Relaxed structures: GaAs0.875P0.125/In0.125Ga0.875P0.8125Sb0.1875 on GaAs0.875P0.125(001)

Each layer is strained to the substrate's lattice, and an alloy is one quasirandom cell.

Bulk In0.125Ga0.875P0.8125Sb0.1875, strained in its (001) plane (14 Ga, 2 In, 13 P and 3 Sb atoms), relaxed in r2SCAN+rVV10:
32
Lattice="7.9535 0 0 0 7.9535 0 0 0 11.2123" pbc="T T T"
In 7.861 0.001 0.514
Ga 4.076 7.93 0.573
Ga 3.992 3.99 0.704
Ga 7.944 3.972 0.674
P 5.99 4.044 1.981
P 1.964 3.951 2.078
P 5.901 7.879 2.054
Sb 2.048 0.029 2.16
Ga 6.062 5.923 3.373
In 5.954 2.026 3.488
Ga 1.849 5.815 3.525
Ga 1.992 2.138 3.651
Sb 4.006 5.924 4.927
P 7.887 5.919 4.902
P 0.041 2.033 4.993
P 3.932 2.062 5.016
Ga 7.849 7.941 6.227
Ga 4.098 0.13 6.34
Ga 7.934 3.983 6.362
Ga 3.981 3.881 6.478
P 5.996 0.026 7.741
P 1.981 3.961 7.748
P 5.97 3.956 7.722
Sb 1.971 0.001 7.77
Ga 5.979 2.038 9.092
Ga 5.959 5.917 9.056
Ga 1.991 2.128 9.224
Ga 2.015 5.812 9.19
P 7.923 2.135 10.432
P 7.938 5.818 10.403
P 4.024 2.027 10.514
P 4.013 5.916 10.486

A superlattice of the two layers (21 As, 44 Ga, 4 In, 22 P and 5 Sb atoms), relaxed in r2SCAN:
96
Lattice="7.9535 0 0 0 7.9535 0 0 0 33.6858" pbc="T T T"
Ga 0.015 7.944 0.613
Ga 3.94 0.124 0.743
Ga 7.888 3.987 0.7
Ga 4.038 3.873 0.879
As 1.945 0.009 2.12
As 5.989 0.028 2.072
As 1.945 3.974 2.129
P 6.006 3.95 2.158
Ga 1.936 1.992 3.541
Ga 6.012 2.015 3.513
Ga 5.968 5.939 3.455
Ga 1.982 5.966 3.516
As 3.98 1.992 4.885
As 3.989 5.965 4.891
As 7.938 5.967 4.906
As 7.944 1.991 4.987
Ga 3.982 0.003 6.304
Ga 3.979 3.976 6.308
Ga 7.945 7.929 6.347
Ga 7.949 4.005 6.353
As 2.002 3.993 7.739
As 5.95 3.992 7.744
As 2 7.94 7.733
As 5.952 7.942 7.737
Ga 1.99 1.99 9.127
Ga 5.965 1.986 9.123
Ga 2.037 5.967 9.175
Ga 5.919 5.972 9.171
As 3.983 1.983 10.525
As 7.949 1.991 10.539
P 3.983 5.974 10.529
As 7.951 5.966 10.543
Ga 4.014 4.025 11.869
Ga 3.986 7.909 11.9
Ga 7.948 0.002 11.951
Ga 7.922 3.978 11.958
P 5.929 3.991 13.245
As 2.033 3.981 13.288
As 2.009 7.951 13.333
As 5.949 7.943 13.355
Ga 5.916 2.091 14.645
Ga 2.047 2.007 14.722
Ga 2.019 5.947 14.717
Ga 5.949 5.864 14.681
As 7.935 2.129 15.991
As 0.004 5.835 16.05
As 4.012 2.017 16.19
As 3.99 5.927 16.155
In 7.836 0.03 17.439
Ga 4.098 7.926 17.547
Ga 0.036 3.953 17.589
Ga 3.955 3.993 17.66
P 6.004 4.04 18.875
P 1.958 3.942 19.038
P 5.914 7.882 19.012
Sb 2.034 0.032 19.082
Ga 6.072 5.907 20.292
In 5.957 2.041 20.415
Ga 1.834 5.822 20.454
Ga 1.988 2.125 20.591
Sb 4.005 5.921 21.832
P 7.883 5.916 21.831
P 0.037 2.032 21.922
P 3.934 2.061 21.936
Ga 7.845 7.94 23.148
Ga 4.101 0.125 23.247
Ga 7.933 3.982 23.281
Ga 3.979 3.884 23.388
P 5.992 0.021 24.649
P 5.967 3.956 24.631
P 1.981 3.957 24.654
Sb 1.974 7.949 24.678
Ga 5.975 2.033 25.988
Ga 5.958 5.916 25.961
Ga 1.991 2.126 26.126
Ga 2.014 5.804 26.092
P 7.918 2.133 27.324
P 7.935 5.818 27.301
P 4.025 2.026 27.407
P 4.013 5.911 27.38
In 7.878 0.001 28.618
Ga 4.072 7.926 28.666
Ga 4.005 3.988 28.806
Ga 7.929 3.97 28.776
P 1.964 3.947 30.14
P 5.987 4.043 30.11
P 5.901 7.879 30.128
Sb 2.061 0.025 30.267
Ga 6.055 5.955 31.472
In 5.942 1.992 31.589
Ga 1.853 5.787 31.595
Ga 1.994 2.162 31.72
Sb 3.99 5.917 33.021
P 7.903 5.93 32.965
P 0.054 2.026 33.055
P 3.909 2.057 33.105
